Relaxed structures: Fm-3m NaCl(100) on R-3c NdAlO3(01-12)

2 cells of NaCl(100) on 1 of NdAlO3(01-12), with [010] along [01-1-1]; the film is strained by −4.2% and −5.0% in the plane and +1.9% along its normal. The learned potential PET-MAD placed the film on the substrate, for up to three pairs of terminations. DFT then relaxed up to 6 Å on each side of the interface, with the rest of the substrate held and the rest of the film rigid, and the same atoms of each slab alone.

The interface (10 Al, 14 Cl, 14 Na, 10 Nd and 30 O atoms), relaxed in r2SCAN+rVV10:
78
Lattice="5.2762 0 0 0 5.3164 0 0 0 53.76" pbc="T T F"
O 5.146 0.335 7.454
Nd 5.147 2.441 7.722
O 1.159 3.875 9.238
O 3.82 3.905 9.229
Al 5.14 5.244 9.25
O 1.202 1.379 9.515
O 3.838 1.403 9.521
Al 2.506 2.703 9.592
Nd 2.489 0.046 11.211
Nd 5.133 2.658 11.328
O 5.16 5.121 11.259
O 2.519 2.876 11.372
O 3.74 1.217 13.038
O 1.109 1.426 13.05
Al 5.155 0 13.215
Al 2.517 2.658 13.215
O 3.962 3.862 13.392
O 1.324 4.113 13.392
Nd 2.537 0 15.088
O 5.175 0.251 15.088
O 2.537 2.408 15.088
Nd 5.175 2.658 15.088
O 1.112 3.862 16.784
O 3.75 4.113 16.784
Al 5.196 0 16.96
Al 2.558 2.658 16.96
O 1.365 1.204 17.137
O 4.003 1.454 17.137
Nd 2.578 0 18.832
Nd 5.216 2.658 18.832
O 2.578 2.909 18.832
O 5.216 5.066 18.832
O 3.791 1.204 20.528
O 1.152 1.454 20.528
Al 5.236 0.003 20.724
Al 2.6 2.655 20.683
O 4.04 3.867 20.893
O 1.408 4.12 20.913
O 2.598 2.38 22.515
O 5.233 0.243 22.643
Nd 0.008 2.65 22.552
Nd 2.648 5.284 22.676
Al 2.624 2.622 24.267
O 1.292 3.918 24.296
O 3.928 3.936 24.305
Al 5.263 0.042 24.617
O 3.961 1.443 24.639
O 1.316 1.415 24.653
Nd 5.265 2.771 26.045
O 5.258 4.992 26.4
Na 5.247 5.153 28.593
Cl 5.249 2.466 28.983
Cl 2.61 5.06 29.277
Na 2.611 2.398 29.498
Na 5.247 2.387 32.141
Na 2.609 5.039 32.059
Cl 5.247 5.045 32.087
Cl 2.609 2.381 32.164
Na 2.608 2.379 34.953
Cl 5.247 2.379 34.953
Cl 2.608 5.037 34.953
Na 5.247 5.037 34.953
Cl 2.608 2.379 37.782
Na 5.247 2.379 37.782
Na 2.608 5.037 37.782
Cl 5.247 5.037 37.782
Na 2.608 2.379 40.611
Cl 5.247 2.379 40.611
Cl 2.608 5.037 40.611
Na 5.247 5.037 40.611
Cl 2.615 2.381 43.424
Cl 5.253 5.04 43.424
Na 5.253 2.383 43.463
Na 2.615 5.041 43.463
Na 2.614 2.382 46.199
Na 5.252 5.041 46.199
Cl 5.253 2.382 46.327
Cl 2.615 5.04 46.327

The strained slab of Fm-3m NaCl(100) alone (14 Cl and 14 Na atoms), relaxed in r2SCAN+rVV10:
28
Lattice="5.2762 0 0 0 5.3164 0 0 0 30.24" pbc="T T F"
Cl 5.252 2.318 6.577
Cl 2.615 4.976 6.58
Na 2.612 2.321 6.704
Na 5.254 4.981 6.712
Na 5.251 2.321 9.426
Na 2.614 4.977 9.436
Cl 2.611 2.316 9.475
Cl 5.25 4.975 9.478
Na 2.61 2.32 12.289
Cl 5.248 2.32 12.289
Cl 2.61 4.978 12.289
Na 5.248 4.978 12.289
Cl 2.61 2.32 15.118
Na 5.248 2.32 15.118
Na 2.61 4.978 15.118
Cl 5.248 4.978 15.118
Na 2.61 2.32 17.947
Cl 5.248 2.32 17.947
Cl 2.61 4.978 17.947
Na 5.248 4.978 17.947
Cl 2.617 2.322 20.76
Na 5.255 2.324 20.799
Na 2.617 4.982 20.799
Cl 5.255 4.981 20.76
Na 2.616 2.324 23.535
Na 5.254 4.982 23.535
Cl 5.255 2.323 23.663
Cl 2.617 4.981 23.663
